Relaxed point defects in AlSi2O6 (P-1)

Each is one defect in a periodic cell, named by the atoms that it adds and removes. Nearby atoms may have rearranged, and its site needn't be the most stable one. Unless it was free, the lattice is the bulk crystal's, which may come from another functional.

P in place of one Si atom (Al8O48PSi15, charge -2, atomic moments summing to 0.9 μB), loosely relaxed in HSE06:
72
Lattice="-0.8657 -4.7554 9.1151 -10.4278 -0.0168 0.0526 -5.1949 -9.0594 0.014" pbc="T T T"
Al -6.57 -3.796 0.031
Al -9.181 -8.317 0.145
O -10.179 -0.415 0.628
O -12.822 -4.882 0.708
O -7.556 -4.986 0.984
O -1.786 -2.235 1.026
O -10.144 -9.447 1.072
O -12.645 -8.52 1.107
O -7.509 -8.542 1.068
O -4.388 -6.83 1.077
O -9.717 -6.743 1.086
O -4.976 -4.101 1.052
O -10.12 -4.009 1.106
O -7.04 -2.231 1.063
Si -2.064 -2.346 2.633
Si -12.463 -8.419 2.715
Si -7.335 -8.423 2.676
Si -4.616 -6.905 2.693
Si -9.85 -6.836 2.698
Si -9.914 -3.863 2.709
Si -4.76 -3.925 2.653
Si -7.234 -2.316 2.662
O -3.471 -3.021 2.983
O -6.026 -7.574 3.066
O -8.689 -2.89 3.083
O -11.27 -7.436 3.154
O -12.291 -9.901 3.329
O -7.188 -9.921 3.268
O -13.844 -7.822 3.329
O -8.639 -7.716 3.301
O -4.553 -5.405 3.263
O -9.719 -5.345 3.32
O -6.08 -3.257 3.296
O -11.286 -3.241 3.306
O -2.421 -5.984 5.748
O -5.187 -10.633 5.815
O -6.79 -8.572 5.814
O -7.9 -6.207 5.832
O -10.364 -10.466 5.875
O -11.897 -8.335 5.929
O -9.27 -3.949 5.891
O -4.368 -3.89 5.867
O -5.294 -6.407 6.049
O -7.78 -11.022 6.077
O -12.991 -10.772 6.118
O -10.411 -6.38 6.271
Si -6.561 -10.042 6.442
Si -6.703 -7.1 6.449
Si -14.387 -11.495 6.484
Si -9.263 -11.485 6.502
Si -11.712 -9.864 6.505
P -11.879 -6.861 6.453
Si -9.111 -5.429 6.536
Si -4.862 -5.076 6.855
O -6.135 -4.512 7.742
O -6.359 -9.865 8.037
O -12.098 -7.017 7.997
O -14.616 -11.568 8.091
O -9.474 -11.591 8.106
O -11.542 -9.729 8.103
O -6.808 -7.14 8.064
O -8.808 -5.216 8.107
O -3.807 -5.247 8.074
O -8.939 -8.879 8.186
O -1.003 -4.427 8.393
O -3.675 -8.919 8.466
Al -4.938 -10.127 9.122
Al -7.164 -5.552 9.131
Al -2.353 -5.515 9.064
Al -14.952 -13.019 9.174
Al -9.933 -10.053 9.151
Al -12.419 -8.46 9.154

P in place of one Si atom (Al8O48PSi15, charge -3), relaxed in HSE06:
72
Lattice="-0.8657 -4.7554 9.1151 -10.4278 -0.0168 0.0526 -5.1949 -9.0594 0.014" pbc="T T T"
Al -8.896 -5.222 0.042
Al -6.728 -3.87 0.037
Al -9.185 -8.285 0.15
O -10.182 -0.41 0.625
O -12.827 -4.88 0.709
O -4.981 -4.084 1.032
O -1.787 -2.24 1.016
O -10.145 -9.44 1.063
O -12.646 -8.502 1.104
O -7.508 -8.547 1.066
O -4.392 -6.825 1.074
O -9.713 -6.727 1.074
O -10.096 -3.963 1.095
O -7.093 -2.213 1.059
O -7.554 -4.968 1.187
Si -4.781 -3.922 2.626
Si -2.065 -2.357 2.623
Si -12.455 -8.404 2.709
Si -7.336 -8.423 2.671
Si -4.622 -6.897 2.688
Si -9.833 -6.815 2.679
Si -9.891 -3.857 2.695
Si -7.245 -2.316 2.658
O -3.463 -3.051 2.968
O -6.003 -7.618 3.069
O -11.247 -7.439 3.143
O -8.695 -2.868 3.124
O -12.305 -9.889 3.318
O -7.216 -9.929 3.257
O -13.827 -7.786 3.326
O -8.628 -7.7 3.298
O -4.592 -5.398 3.261
O -9.748 -5.334 3.329
O -11.274 -3.233 3.292
O -6.06 -3.208 3.298
O -2.429 -6.023 5.737
O -5.199 -10.649 5.817
O -6.757 -8.581 5.812
O -7.904 -6.221 5.845
O -10.388 -10.515 5.866
O -11.86 -8.345 5.926
O -9.249 -3.948 5.898
O -4.354 -3.896 5.884
O -7.779 -11.038 6.038
O -13.002 -10.748 6.121
O -5.316 -6.407 6.067
O -10.425 -6.346 6.261
Si -6.578 -10.052 6.45
Si -14.386 -11.489 6.487
Si -9.255 -11.479 6.515
Si -11.698 -9.872 6.527
Si -6.718 -7.122 6.481
P -11.872 -6.875 6.45
Si -9.109 -5.432 6.542
Si -4.869 -5.075 6.864
O -6.135 -4.506 7.754
O -6.373 -9.918 8.04
O -8.936 -8.889 7.999
O -12.094 -7.02 7.993
O -14.612 -11.566 8.093
O -9.419 -11.604 8.119
O -11.546 -9.746 8.116
O -6.806 -7.152 8.089
O -3.817 -5.268 8.079
O -8.815 -5.214 8.112
O -1.011 -4.424 8.393
O -3.673 -8.92 8.467
Al -4.957 -10.108 9.125
Al -12.398 -8.482 9.148
Al -7.167 -5.586 9.138
Al -2.359 -5.522 9.062
Al -14.952 -13.012 9.173

One Al vacancy (Al7O48Si16, net moment 3 μB), relaxed in r2SCAN+rVV10:
71
Lattice="-0.8657 -4.7554 9.1151 -10.4278 -0.0168 0.0526 -15.6227 -9.0762 0.0666" pbc="T T T"
Al -1.6 -0.907 0.031
Al -19.428 -8.244 0.115
Al -14.666 -5.672 0.132
Al -19.624 -5.425 0.142
Al -6.326 -3.663 0.058
Al -6.779 -0.761 0.094
O -12.945 -4.771 0.488
O -4.936 -0.458 0.63
O -17.973 -4.942 0.78
O -17.899 -8.692 1.215
O -20.035 -6.86 1.223
O -15.336 -4.172 1.194
O -10.101 -4.141 1.206
O -12.058 -2.304 1.212
O -6.964 -2.285 1.177
O -23.092 -8.668 1.291
O -15.1 -6.853 1.29
Si -12.548 -8.464 2.794
Si -9.867 -6.94 2.797
Si -9.852 -3.967 2.831
Si -4.725 -3.982 2.761
Si -1.97 -2.429 2.789
Si -7.193 -2.334 2.79
Si -17.76 -8.517 2.874
Si -15.108 -6.956 2.872
O -3.424 -3.044 3.018
O -8.659 -2.944 3.128
O -11.339 -7.425 3.197
O -16.561 -7.551 3.298
O -17.489 -10.012 3.433
O -19.179 -7.984 3.411
O -9.574 -5.454 3.375
O -11.249 -3.401 3.43
O -6.04 -3.301 3.393
O -22.678 -9.947 3.526
O -13.919 -7.878 3.457
O -14.92 -5.449 3.485
O -15.582 -10.579 5.838
O -7.716 -6.016 5.792
O -4.239 -3.864 5.837
O -20.76 -10.454 5.934
O -17.191 -8.473 5.895
O -12.029 -8.381 5.945
O -12.962 -5.911 5.874
O -9.295 -3.914 5.93
O -10.356 -6.326 6.002
O -23.366 -10.882 6.195
O -18.17 -10.937 6.16
O -15.542 -6.422 6.162
Si -11.789 -6.865 6.431
Si -14.375 -5.369 6.439
Si -19.643 -11.459 6.522
Si -22.155 -9.895 6.52
Si -16.923 -9.949 6.48
Si -17.026 -6.982 6.521
Si -9.071 -5.428 6.482
Si -24.825 -11.484 6.584
O -16.699 -12.849 7.877
O -3.705 -5.151 8.016
O -19.881 -11.573 8.142
O -14.613 -11.398 8.106
O -16.767 -9.778 8.104
O -11.505 -9.697 8.103
O -6.789 -7.06 8.072
O -11.979 -6.886 8.101
O -8.973 -5.512 8.055
O -13.981 -8.701 8.537
O -6.278 -4.461 8.461
O -8.871 -8.926 8.55
O -16.519 -13.548 8.865
Al -12.217 -8.372 9.157
